Relaxed structures: P42/mnm GeO2(100) on Pm-3m BaZrO3(100)

3 cells of GeO2(100) on 2 of BaZrO3(100), with [010] along [010]; the film is strained by −2.7% and −4.7% in the plane and +4.0% along its normal. The learned potential PET-MAD placed the film on the substrate, for up to three pairs of terminations. DFT then relaxed up to 6 Å on each side of the interface, with the rest of the substrate held and the rest of the film rigid, and the same atoms of each slab alone.

The interface (10 Ba, 24 Ge, 78 O and 10 Zr atoms), relaxed in r2SCAN+rVV10:
122
Lattice="4.1947 0 0 0 8.3894 0 0 0 53.76" pbc="T T F"
O 2.089 2.092 7.327
O 2.089 6.287 7.327
Ba 0.007 0.002 7.477
Ba 0.007 4.197 7.477
Zr 2.098 2.097 9.368
O 4.193 2.091 9.394
O 2.095 4.192 9.394
Zr 2.098 6.291 9.368
O 4.193 6.285 9.394
O 2.095 8.387 9.394
Ba 0 -0.001 11.541
O 2.097 2.096 11.519
Ba 0 4.194 11.541
O 2.097 6.29 11.519
O 2.097 0 13.608
O 0 2.097 13.608
Zr 2.097 2.097 13.608
O 2.097 4.195 13.608
O 0 6.292 13.608
Zr 2.097 6.292 13.608
Ba 0 0 15.706
O 2.097 2.097 15.706
Ba 0 4.195 15.706
O 2.097 6.292 15.706
O 2.097 0 17.803
O 0 2.097 17.803
Zr 2.097 2.097 17.803
O 2.097 4.195 17.803
O 0 6.292 17.803
Zr 2.097 6.292 17.803
Ba 0 0 19.9
O 2.097 2.097 19.9
Ba 0 4.195 19.9
O 2.097 6.292 19.9
Zr 2.085 2.097 21.975
O 4.184 2.097 21.983
O 2.085 4.201 21.968
Zr 2.084 6.292 21.999
O 4.182 6.292 22.03
O 2.085 8.382 21.965
Ba 4.164 0.008 24.145
O 2.086 2.091 24.059
Ba 4.163 4.187 24.146
O 2.076 6.297 24.155
O 2.061 0.006 25.927
O 2.06 4.186 25.914
Zr 2.05 2.097 26.065
O 4.173 2.101 26.184
Zr 2.056 6.291 26.174
O 4.169 6.284 26.503
O 2.302 2.055 28.462
O 2.335 4.884 28.511
O 2.329 7.605 28.508
Ge 2.971 0.641 29.379
Ge 2.977 3.463 29.385
Ge 3.053 6.246 29.427
O 4.055 2.051 30.087
O 4.09 4.836 30.135
O 4.087 7.657 30.131
O 1.92 0.662 30.89
O 1.921 3.441 30.893
O 1.938 6.247 30.918
Ge 0.953 2.052 31.651
Ge 0.976 4.849 31.667
Ge 0.975 7.644 31.666
O 0.06 0.654 32.462
O 0.06 3.449 32.463
O 0.063 6.247 32.471
O 2.154 2.051 33.142
O 2.155 4.846 33.15
O 2.155 7.647 33.149
Ge 3.059 0.653 33.951
Ge 3.059 3.449 33.951
Ge 3.059 6.246 33.951
O 3.939 2.054 34.783
O 3.939 4.851 34.783
O 3.939 7.647 34.783
O 1.841 0.657 35.409
O 1.841 3.453 35.409
O 1.841 6.25 35.409
Ge 0.962 2.051 36.24
Ge 0.962 4.847 36.24
Ge 0.962 7.644 36.24
O 0.082 0.65 37.071
O 0.082 3.446 37.071
O 0.082 6.243 37.071
O 2.18 2.048 37.699
O 2.18 4.845 37.699
O 2.18 7.641 37.699
Ge 3.059 0.653 38.529
Ge 3.059 3.449 38.529
Ge 3.059 6.246 38.529
O 3.939 2.054 39.361
O 3.939 4.851 39.361
O 3.939 7.647 39.361
O 1.841 0.657 39.987
O 1.841 3.453 39.987
O 1.841 6.25 39.987
Ge 0.962 2.051 40.818
Ge 0.962 4.847 40.818
Ge 0.962 7.644 40.818
O 0.066 0.653 41.63
O 0.066 3.45 41.63
O 0.066 6.246 41.63
O 2.169 2.051 42.298
O 2.169 4.848 42.298
O 2.169 7.644 42.298
Ge 3.064 0.652 43.106
Ge 3.064 3.449 43.106
Ge 3.064 6.245 43.106
O 4.024 2.051 43.877
O 4.024 4.848 43.877
O 4.024 7.644 43.877
O 1.986 0.653 44.638
O 1.986 3.45 44.638
O 1.986 6.246 44.638
Ge 0.898 2.05 45.376
Ge 0.898 4.847 45.376
Ge 0.898 7.643 45.376
O 0.331 0.652 46.348
O 0.331 3.449 46.348
O 0.331 6.245 46.348

The strained slab of P42/mnm GeO2(100) alone (24 Ge and 48 O atoms), relaxed in r2SCAN+rVV10:
72
Lattice="4.1947 0 0 0 8.3894 0 0 0 32" pbc="T T F"
O 2.307 2.052 7.045
O 2.308 4.848 7.045
O 2.308 7.644 7.045
Ge 2.881 0.653 8.009
Ge 2.882 3.45 8.01
Ge 2.881 6.246 8.01
O 3.972 2.052 8.748
O 3.973 4.848 8.748
O 3.972 7.645 8.748
O 1.817 0.653 9.509
O 1.817 3.45 9.509
O 1.816 6.247 9.509
Ge 0.855 2.052 10.277
Ge 0.855 4.848 10.277
Ge 0.855 7.645 10.277
O 4.154 0.654 11.089
O 4.154 3.45 11.089
O 4.154 6.247 11.089
O 2.051 2.052 11.758
O 2.051 4.848 11.758
O 2.051 7.645 11.758
Ge 2.951 0.653 12.566
Ge 2.951 3.449 12.566
Ge 2.951 6.246 12.566
O 3.831 2.055 13.398
O 3.831 4.851 13.398
O 3.831 7.648 13.398
O 1.733 0.657 14.024
O 1.733 3.454 14.024
O 1.733 6.25 14.024
Ge 0.854 2.051 14.855
Ge 0.854 4.847 14.855
Ge 0.854 7.644 14.855
O 4.169 0.65 15.686
O 4.169 3.446 15.686
O 4.169 6.243 15.686
O 2.072 2.048 16.314
O 2.072 4.845 16.314
O 2.072 7.641 16.314
Ge 2.951 0.653 17.144
Ge 2.951 3.449 17.144
Ge 2.951 6.246 17.144
O 3.831 2.055 17.976
O 3.831 4.851 17.976
O 3.831 7.648 17.976
O 1.733 0.657 18.602
O 1.733 3.454 18.602
O 1.733 6.25 18.602
Ge 0.854 2.051 19.433
Ge 0.854 4.847 19.433
Ge 0.854 7.644 19.433
O 4.153 0.653 20.245
O 4.153 3.45 20.245
O 4.153 6.246 20.245
O 2.061 2.051 20.913
O 2.061 4.848 20.913
O 2.061 7.644 20.913
Ge 2.956 0.652 21.721
Ge 2.956 3.449 21.721
Ge 2.956 6.245 21.721
O 3.916 2.051 22.492
O 3.916 4.848 22.492
O 3.916 7.644 22.492
O 1.878 0.653 23.253
O 1.878 3.45 23.253
O 1.878 6.246 23.253
Ge 0.79 2.05 23.991
Ge 0.79 4.847 23.991
Ge 0.79 7.643 23.991
O 0.223 0.652 24.963
O 0.223 3.449 24.963
O 0.223 6.245 24.963

The interface (10 Ba, 24 Ge, 78 O and 10 Zr atoms), relaxed in r2SCAN+rVV10:
122
Lattice="4.1947 0 0 0 8.3894 0 0 0 53.76" pbc="T T F"
O 0.002 2.095 7.181
Zr 2.095 2.093 7.209
O 2.101 4.192 7.182
O 0.002 6.289 7.181
Zr 2.095 6.288 7.209
O 2.101 8.387 7.182
Ba 4.193 4.192 9.116
Ba 4.193 8.387 9.116
O 2.1 2.096 9.191
O 2.1 6.29 9.191
O 0.001 2.095 11.302
Zr 2.095 2.096 11.311
O 2.1 4.194 11.304
O 0.001 6.289 11.302
Zr 2.095 6.291 11.311
O 2.1 8.388 11.304
Ba 0 0 13.387
O 2.097 2.097 13.387
Ba 0 4.195 13.387
O 2.097 6.292 13.387
O 2.097 0 15.484
O 0 2.097 15.484
Zr 2.097 2.097 15.484
O 2.097 4.195 15.484
O 0 6.292 15.484
Zr 2.097 6.292 15.484
Ba 0 0 17.581
O 2.097 2.097 17.581
Ba 0 4.195 17.581
O 2.097 6.292 17.581
O 2.097 0 19.679
O 0 2.097 19.679
Zr 2.097 2.097 19.679
O 2.097 4.195 19.679
O 0 6.292 19.679
Zr 2.097 6.292 19.679
O 2.096 2.098 21.767
Ba 4.186 4.197 21.761
O 2.092 6.29 21.776
Ba 4.186 8.386 21.761
Zr 2.079 2.097 23.911
O 4.183 2.097 23.862
O 2.078 4.195 23.887
Zr 2.076 6.291 23.933
O 4.178 6.29 23.891
O 2.077 8.387 23.88
Ba 4.147 0.014 25.827
Ba 4.148 4.179 25.836
O 2.121 2.092 25.954
O 2.1 6.292 25.985
O 0.298 2.16 28.603
O 0.31 4.932 28.581
O 0.311 7.771 28.58
Ge 0.937 6.351 29.496
Ge 0.928 0.77 29.55
Ge 0.927 3.547 29.556
O 2.013 2.158 30.279
O 2.011 4.952 30.254
O 2.01 7.753 30.254
O 4.051 0.76 31.041
O 4.051 3.557 31.045
O 4.053 6.352 31.009
Ge 3.091 2.157 31.815
Ge 3.094 4.959 31.797
Ge 3.095 7.747 31.795
O 2.19 0.755 32.61
O 2.189 3.56 32.611
O 2.191 6.353 32.602
O 0.089 2.157 33.287
O 0.089 4.956 33.282
O 0.09 7.748 33.281
Ge 0.991 0.759 34.092
Ge 0.991 3.555 34.092
Ge 0.991 6.352 34.092
O 1.871 2.16 34.924
O 1.871 4.957 34.924
O 1.871 7.753 34.924
O 3.968 0.763 35.55
O 3.968 3.559 35.55
O 3.968 6.356 35.55
Ge 3.089 2.156 36.381
Ge 3.089 4.953 36.381
Ge 3.089 7.75 36.381
O 2.209 0.755 37.212
O 2.209 3.552 37.212
O 2.209 6.348 37.212
O 0.112 2.154 37.84
O 0.112 4.95 37.84
O 0.112 7.747 37.84
Ge 0.991 0.759 38.67
Ge 0.991 3.555 38.67
Ge 0.991 6.352 38.67
O 1.871 2.16 39.501
O 1.871 4.957 39.501
O 1.871 7.753 39.501
O 3.968 0.763 40.128
O 3.968 3.559 40.128
O 3.968 6.356 40.128
Ge 3.089 2.156 40.959
Ge 3.089 4.953 40.959
Ge 3.089 7.75 40.959
O 2.193 0.759 41.771
O 2.193 3.555 41.771
O 2.193 6.352 41.771
O 0.101 2.157 42.439
O 0.101 4.954 42.439
O 0.101 7.75 42.439
Ge 0.996 0.758 43.247
Ge 0.996 3.555 43.247
Ge 0.996 6.351 43.247
O 1.957 2.157 44.018
O 1.957 4.953 44.018
O 1.957 7.75 44.018
O 4.113 0.759 44.779
O 4.113 3.555 44.779
O 4.113 6.352 44.779
Ge 3.025 2.156 45.517
Ge 3.025 4.952 45.517
Ge 3.025 7.749 45.517
O 2.458 0.758 46.489
O 2.458 3.555 46.489
O 2.458 6.351 46.489
